Relaxed surfaces of Cd2MgSe3 (Cmc21)

Miller indices refer to the conventional cell with roughly a = 12.8 Å, b = 7.4 Å, c = 7.0 Å. A slab's termination, or an adsorbate's site, needn't be the most stable one. Unless it was free, the lattice is the bulk crystal's, which may come from another functional.

A (100) slab (8 Cd, 4 Mg and 12 Se atoms), relaxed in r2SCAN+rVV10:
24
Lattice="6.9687 0 0 0 7.4053 0 0 0 25.0387" pbc="T T F"
Se 6.156 1.398 7.052
Se 2.672 6.007 7.052
Cd 3.755 0.824 7.73
Cd 0.271 6.581 7.73
Mg 6.896 2.503 9.214
Mg 3.412 4.902 9.214
Se 2.512 2.496 9.337
Se 5.996 4.909 9.337
Se 6.06 1.269 11.337
Se 2.575 6.136 11.337
Cd 3.403 1.249 11.51
Cd 6.888 6.157 11.51
Cd 6.888 2.454 13.529
Cd 3.403 4.951 13.529
Se 2.575 2.433 13.701
Se 6.06 4.972 13.701
Se 5.996 1.207 15.701
Se 2.512 6.198 15.701
Mg 3.412 1.199 15.824
Mg 6.896 6.206 15.824
Cd 0.271 2.878 17.309
Cd 3.755 4.527 17.309
Se 2.672 2.305 17.987
Se 6.156 5.101 17.987

A (110) slab (8 Cd, 4 Mg and 12 Se atoms), relaxed in r2SCAN+rVV10 with the first 8 atoms held:
24
Lattice="6.9687 0 0 0 7.405 0 0 0 25.1198" pbc="T T F"
Se 6.133 6.139 11.421
Cd 3.484 6.165 11.45
Cd -0.001 1.24 11.488
Se 2.649 1.266 11.517
Mg 3.489 2.461 13.618
Cd -0.001 4.917 13.611
Se 2.649 4.879 13.603
Se 6.051 2.435 13.664
Se 2.721 1.33 7.023
Se 6.119 6.013 7.103
Cd 0.306 0.81 7.702
Mg 3.76 6.558 7.675
Cd 3.443 2.468 9.266
Se 6.119 2.51 9.337
Mg 6.932 4.947 9.26
Se 2.556 4.988 9.268
Se 2.564 1.287 15.695
Se 6.123 6.215 15.749
Mg 6.943 1.249 15.794
Cd 3.444 6.177 15.805
Cd 3.8 2.892 17.373
Cd 0.325 4.535 17.391
Se 6.21 2.295 17.996
Se 2.724 5.111 18.091

A (010) slab (12 Cd, 6 Mg and 18 Se atoms), relaxed in r2SCAN+rVV10:
36
Lattice="6.9687 0 0 0 12.8258 0 0 0 23.1507" pbc="T T F"
Se 2.627 0 6.958
Se 2.721 4.339 7.027
Se 2.721 8.487 7.027
Mg 0.325 0 7.828
Cd 0.366 4.285 7.926
Cd 0.366 8.541 7.926
Cd 3.342 2.132 8.292
Mg 3.391 6.413 8.349
Cd 3.342 10.693 8.292
Se 6.052 2.092 8.528
Se 6.052 10.733 8.528
Se 5.988 6.413 8.638
Se 2.459 6.413 10.789
Se 2.551 2.093 10.878
Se 2.551 10.733 10.878
Cd 6.863 2.12 11.08
Mg 6.863 6.413 11.071
Cd 6.863 10.705 11.08
Mg 3.378 0 12.079
Cd 3.379 4.293 12.07
Cd 3.379 8.533 12.07
Se 6.035 4.32 12.273
Se 6.035 8.506 12.273
Se 5.944 0 12.362
Se 2.504 0 14.512
Se 2.568 4.321 14.622
Se 2.568 8.505 14.622
Mg 6.875 0 14.802
Cd 6.826 4.281 14.858
Cd 6.826 8.545 14.858
Cd 3.85 2.128 15.225
Cd 3.85 10.698 15.225
Mg 3.809 6.413 15.323
Se 6.205 2.074 16.124
Se 6.205 10.752 16.124
Se 6.112 6.413 16.193

A (310) slab (12 Cd, 6 Mg and 18 Se atoms), relaxed in r2SCAN+rVV10:
36
Lattice="6.9687 0 0 0 12.8262 0 0 0 23.1334" pbc="T T F"
Se 6.204 8.555 6.934
Se 6.206 0.053 7.018
Se 6.107 4.21 7.04
Cd 3.852 0.025 7.918
Mg 3.792 4.268 7.853
Cd 3.861 8.554 7.876
Mg 6.871 2.148 8.313
Cd 6.823 6.39 8.283
Cd 6.838 10.694 8.312
Se 2.508 2.189 8.525
Se 2.564 6.378 8.518
Se 2.566 10.694 8.623
Se 6.028 2.127 10.787
Se 6.034 6.465 10.869
Se 5.954 10.632 10.869
Cd 3.374 2.139 11.067
Cd 3.377 6.439 11.067
Mg 3.385 10.674 11.07
Cd 6.859 4.274 12.067
Mg 6.869 8.565 12.063
Cd 6.861 12.8 12.066
Se 2.544 4.285 12.346
Se 2.47 8.607 12.265
Se 2.55 12.774 12.264
Se 6.05 8.544 14.51
Se 6.048 0.035 14.616
Se 5.993 4.223 14.609
Mg 3.387 4.264 14.821
Cd 3.354 8.545 14.821
Cd 3.339 0.023 14.851
Cd 0.368 6.387 15.215
Mg 0.307 2.144 15.281
Cd 0.376 10.684 15.258
Se 2.622 2.203 16.093
Se 2.722 6.36 16.115
Se 2.72 10.684 16.199
